Relaxed structures: RaSr2Cd6As6

In RaSr2Cd6As6, every Cd atom was replaced by Hg or Pb. Each began in the structure of RaSr2Cd6As6, and the atoms and the lattice relaxed within its symmetry.

RaSr2Cd6As6 (P-31m), relaxed in r2SCAN (VASP):
{"group": "P-31m", "cell": {"a": 7.827, "c": 7.629}, "sites": [["As", "6k", 0, 0.3389, 0.2583], ["Cd", "6k", 0, 0.3329, 0.6299], ["Ra", "1a", 0, 0, 0], ["Sr", "2c", "1/3", "2/3", 0]]}

RaSr2Cd6As6 (P-31m), relaxed in MS0 (VASP):
{"group": "P-31m", "cell": {"a": 7.8, "c": 7.617}, "sites": [["As", "6k", 0, 0.3378, 0.2592], ["Cd", "6k", 0, 0.3333, 0.6282], ["Ra", "1a", 0, 0, 0], ["Sr", "2c", "1/3", "2/3", 0]]}

RaSr2Hg6As6 (P-31m), relaxed in PBEsol (VASP):
{"group": "P-31m", "cell": {"a": 7.833, "c": 7.471}, "sites": [["As", "6k", 0, 0.3381, 0.7431], ["Hg", "6k", 0, 0.3328, 0.352], ["Ra", "1a", 0, 0, 0], ["Sr", "2c", "1/3", "2/3", 0]]}

RaSr2Hg6As6 (P-31m), relaxed in MS0 (VASP):
{"group": "P-31m", "cell": {"a": 7.835, "c": 7.603}, "sites": [["As", "6k", 0, 0.3369, 0.7359], ["Hg", "6k", 0, 0.3336, 0.3472], ["Ra", "1a", 0, 0, 0], ["Sr", "2c", "1/3", "2/3", 0]]}

RaSr2Pb6As6 (P-31m), relaxed in PBEsol (VASP):
{"group": "P-31m", "cell": {"a": 8.925, "c": 6.668}, "sites": [["As", "6k", 0, 0.3586, 0.7621], ["Pb", "6k", 0, 0.3285, 0.3328], ["Ra", "1a", 0, 0, 0], ["Sr", "2c", "1/3", "2/3", 0]]}

RaSr2Pb6As6 (P-31m), relaxed in MS0 (VASP):
{"group": "P-31m", "cell": {"a": 8.966, "c": 6.811}, "sites": [["As", "6k", 0, 0.3603, 0.7551], ["Pb", "6k", 0, 0.328, 0.3381], ["Ra", "1a", 0, 0, 0], ["Sr", "2c", "1/3", "2/3", 0]]}

RaSr2Hg6As6 (P-31m), held on the lattice of RaSr2Cd6As6, relaxed in r2SCAN (VASP):
{"group": "P-31m", "cell": {"a": 7.827, "c": 7.628}, "sites": [["As", "6k", 0, 0.3388, 0.2584], ["Hg", "6k", 0, 0.3321, 0.65], ["Ra", "1a", 0, 0, 0], ["Sr", "2c", "1/3", "2/3", 0]]}

RaSr2Hg6As6 (P-31m), held on the lattice of RaSr2Cd6As6, relaxed in PBEsol (VASP):
{"group": "P-31m", "cell": {"a": 7.753, "c": 7.516}, "sites": [["As", "6k", 0, 0.338, 0.7433], ["Hg", "6k", 0, 0.3321, 0.3537], ["Ra", "1a", 0, 0, 0], ["Sr", "2c", "1/3", "2/3", 0]]}

RaSr2Hg6As6 (P-31m), held on the lattice of RaSr2Cd6As6, relaxed in MS0 (VASP):
{"group": "P-31m", "cell": {"a": 7.799, "c": 7.614}, "sites": [["As", "6k", 0, 0.337, 0.7363], ["Hg", "6k", 0, 0.3333, 0.3478], ["Ra", "1a", 0, 0, 0], ["Sr", "2c", "1/3", "2/3", 0]]}
